Relaxed structures: Al0.6875Ga0.3125P0.625Sb0.375/AlAs on Al0.6875Ga0.3125P0.625Sb0.375(110)

Each layer is strained to the substrate's lattice, and an alloy is one quasirandom cell.

Bulk Al0.6875Ga0.3125P0.625Sb0.375, strained in its (110) plane (11 Al, 5 Ga, 10 P and 6 Sb atoms), relaxed in r2SCAN+rVV10:
32
Lattice="8.0808 0 0 0 11.428 0 0 0 8.0809" pbc="T T T"
Al 0.183 11.381 0.846
Al 3.862 11.38 0.848
Sb 6.063 4.373 0.929
Sb 2.018 4.366 0.976
Ga 0.005 5.989 0.987
Ga 4.034 5.984 0.984
P 2.02 9.896 0.962
Sb 6.064 9.942 0.982
Al 6.065 2.864 3.017
Al 2.018 8.615 3.042
Sb 0.065 1.339 3.063
Sb 3.981 1.342 3.065
P 0.041 7.224 3.084
P 3.995 7.226 3.076
Al 2.02 3.04 3.226
Al 6.06 8.487 3.193
P 2.024 4.39 5.133
Sb 6.057 4.358 5.112
Ga 0.133 5.832 5.086
Al 3.893 5.851 5.079
P 2.02 9.909 5.09
P 6.06 9.919 5.101
Al 0.012 11.225 5.181
Al 4.029 11.227 5.183
Ga 2.021 2.791 6.933
Ga 6.061 8.448 6.942
P 0.06 1.342 7.005
P 3.984 1.343 7.006
P 0.038 7.231 7.026
P 3.999 7.23 7.028
Al 6.064 2.594 7.054
Al 2.019 8.566 7.056

Bulk AlAs, strained in its (110) plane (AlAs), relaxed in r2SCAN+rVV10:
{"group": "Imm2", "cell": {"a": 3.987, "b": 4.04, "c": 5.714}, "sites": [["Al", "2a", 0, 0, 0.2509], ["As", "2b", 0, 0.5, 0.4991]]}

A superlattice of the two layers (54 Al, 32 As, 10 Ga, 20 P and 12 Sb atoms), relaxed in r2SCAN:
128
Lattice="8.0808 0 0 0 11.428 0 0 0 32.1094" pbc="T T T"
Al 0.166 11.363 0.906
Al 3.877 11.362 0.91
Sb 2.019 4.391 1.048
Sb 6.062 4.409 0.963
P 2.02 9.894 1.011
Sb 6.063 9.925 1.046
Ga 0.007 6 1.122
Ga 4.033 5.997 1.115
Al 6.066 2.846 3.022
Sb 0.074 1.34 3.113
Sb 3.972 1.343 3.116
Al 2.017 8.633 3.113
P 0.041 7.25 3.184
P 3.993 7.252 3.175
Al 2.021 3.049 3.285
Al 6.059 8.501 3.271
Sb 6.055 4.348 5.128
Al 3.895 5.853 5.148
P 2.023 4.394 5.198
Ga 0.127 5.832 5.157
P 2.019 9.929 5.154
P 6.059 9.937 5.172
Al 0.01 11.242 5.244
Al 4.029 11.243 5.245
Ga 2.02 2.799 6.999
Ga 6.06 8.459 7.009
P 0.056 1.356 7.067
P 3.986 1.356 7.069
Al 6.063 2.609 7.099
P 0.035 7.235 7.089
P 4 7.234 7.089
Al 2.018 8.571 7.109
Al 0.181 11.393 8.987
Al 3.861 11.391 8.989
Sb 2.017 4.365 9.131
Sb 6.062 4.369 9.074
Ga 0.004 5.99 9.121
Ga 4.034 5.985 9.118
P 2.019 9.911 9.087
Sb 6.063 9.957 9.132
Sb 0.067 1.332 11.218
Sb 3.976 1.334 11.22
Al 6.064 2.852 11.167
P 0.042 7.242 11.198
P 3.992 7.244 11.191
Al 2.016 8.636 11.163
Al 6.059 8.498 11.34
Al 2.02 3.039 11.386
Sb 6.054 4.371 13.247
Ga 0.122 5.844 13.175
Al 3.898 5.865 13.171
P 2.019 9.902 13.225
P 2.022 4.4 13.287
P 6.06 9.908 13.274
Al 0.007 11.231 13.351
Al 4.033 11.231 13.351
Ga 2.02 2.803 15.117
P 0.025 1.375 15.162
P 4.018 1.376 15.161
Al 6.064 2.67 15.244
P 0.022 7.171 15.157
P 4.018 7.174 15.157
Al 2.019 8.512 15.155
Ga 6.063 8.481 15.157
Al 4.042 5.702 17.04
Al 8.079 5.701 17.041
Al 0.015 0.004 17.102
Al 4.027 0.004 17.101
As 2.02 4.272 17.092
As 6.061 4.259 17.126
As 2.02 10.002 17.112
As 6.062 10.01 17.098
As 4.044 1.433 19.102
As 8.079 1.434 19.102
Al 2.021 2.849 19.099
Al 6.061 2.86 19.133
As 4.044 7.127 19.063
As 8.078 7.128 19.062
Al 2.021 8.548 19.091
Al 6.061 8.561 19.083
As 2.021 4.292 21.084
As 6.061 4.295 21.113
Al 0.001 5.709 21.079
Al 4.041 5.709 21.079
As 2.021 9.989 21.088
As 6.061 9.994 21.08
Al 0.002 11.411 21.085
Al 4.04 11.411 21.085
As 0.003 1.424 23.077
As 4.039 1.424 23.077
Al 2.021 2.846 23.073
Al 6.062 2.842 23.087
As 0.002 7.145 23.079
As 4.04 7.145 23.079
Al 2.021 8.562 23.089
Al 6.062 8.559 23.072
As 2.021 4.293 25.059
As 6.062 4.295 25.064
Al 0.002 5.71 25.08
Al 4.041 5.709 25.08
As 2.021 9.99 25.092
As 6.062 9.995 25.062
Al 0.002 11.412 25.069
Al 4.04 11.412 25.069
As 4.043 1.437 27.049
As 8.08 1.437 27.049
Al 2.021 2.847 27.04
Al 6.062 2.856 27.044
As 4.044 7.133 27.093
As 8.079 7.133 27.094
Al 2.021 8.549 27.092
Al 6.062 8.558 27.054
As 2.021 4.279 29.033
As 6.062 4.277 29.044
As 6.061 10.02 29.02
Al 0.007 11.419 29.032
Al 4.035 11.42 29.033
Al 0.01 5.692 29.102
Al 4.033 5.692 29.101
As 2.021 10.011 29.073
As 0.025 1.399 31.041
As 4.017 1.398 31.043
Al 2.021 2.832 30.999
Al 6.061 2.792 30.993
Al 6.062 8.518 30.956
As 0.027 7.19 31.065
As 4.016 7.19 31.062
Al 2.021 8.616 31.102
